Relaxed structures: Al0.0625Ga0.9375As0.5Sb0.5/In0.25Al0.75As on InP(001)

Each layer is strained to the substrate's lattice, and an alloy is one quasirandom cell.

A superlattice of the two layers (Al19As34Ga22In7Sb14), relaxed in r2SCAN:
96
Lattice="8.3226 0 0 0 8.3226 0 0 0 34.5622" pbc="T T T"
Ga 4.269 0.004 0.737
Al 8.2 0.026 0.729
Ga 8.276 4.12 0.692
Ga 4.211 4.163 0.699
Sb 2.089 0.022 2.195
As 6.233 0.033 2.208
Sb 2.09 4.136 2.201
Sb 6.238 4.148 2.295
Ga 6.244 6.382 3.649
Ga 6.172 1.959 3.739
Ga 2.079 6.242 3.724
Ga 2.184 2.074 3.806
As 4.201 2.034 5.215
Sb 8.313 2.043 5.25
Sb 4.189 6.268 5.234
Sb 8.295 6.282 5.247
Ga 4.268 4.044 6.631
Ga 4.164 0.099 6.74
Ga 8.205 4.16 6.749
Ga 0.008 0.004 6.856
As 6.214 0.028 8.144
Sb 2.111 4.14 8.141
As 6.198 4.126 8.149
As 2.117 0.036 8.155
Ga 6.149 6.247 9.459
Ga 2.084 1.981 9.637
Ga 6.231 2.068 9.551
Ga 2.19 6.355 9.556
As 4.185 2.039 10.945
As 4.2 6.29 10.945
As 8.291 2.035 10.953
Sb 8.301 6.265 10.978
Ga 4.159 4.162 12.213
Ga 4.255 0.009 12.379
Ga 0.009 4.032 12.366
Al 8.199 0.122 12.485
Sb 6.185 4.134 13.823
Sb 2.114 0.036 13.9
As 6.192 0.053 13.898
Sb 2.145 4.119 13.86
Ga 6.214 6.327 15.25
Ga 6.105 2.025 15.38
Ga 2.107 6.228 15.383
Ga 2.245 2.087 15.503
Sb 8.295 2.155 16.81
Sb 8.275 6.169 16.825
Sb 4.21 6.257 16.915
As 4.219 2.065 16.971
Al 4.207 0.089 18.441
Al 4.221 4.072 18.405
In 8.274 0.011 18.494
Al 8.255 4.149 18.483
As 2.093 4.143 19.679
As 2.192 0.022 19.805
As 6.217 4.135 19.908
As 6.125 0.026 19.992
In 2.092 2.113 21.329
Al 6.222 2.094 21.347
In 2.117 6.213 21.283
Al 6.208 6.229 21.274
As 8.213 6.24 22.7
As 4.252 2.092 22.813
As 8.225 2.083 22.78
As 4.276 6.229 22.765
Al 4.202 4.179 24.108
Al 8.271 4.187 24.087
Al 4.203 8.303 24.108
Al 8.276 8.297 24.088
As 2.082 4.263 25.355
As 2.075 8.222 25.379
As 6.231 4.166 25.49
As 6.244 8.319 25.514
In 2.1 2.093 26.835
Al 6.227 2.097 26.843
Al 2.095 6.227 26.829
Al 6.229 6.226 26.844
As 8.315 6.141 28.145
As 8.216 2.18 28.238
As 4.172 6.239 28.225
As 4.272 2.081 28.322
Al 4.197 4.185 29.631
Al 8.279 4.184 29.631
Al 4.212 8.297 29.625
In 8.263 8.298 29.627
As 2.075 4.171 30.894
As 2.177 8.314 30.951
As 6.237 4.188 31.064
As 6.136 8.3 31.159
Al 6.219 2.103 32.438
In 2.103 2.088 32.469
In 2.082 6.237 32.5
Al 6.232 6.221 32.492
As 4.277 2.087 33.929
As 8.206 2.064 33.88
As 4.269 6.24 33.946
As 8.209 6.247 33.953
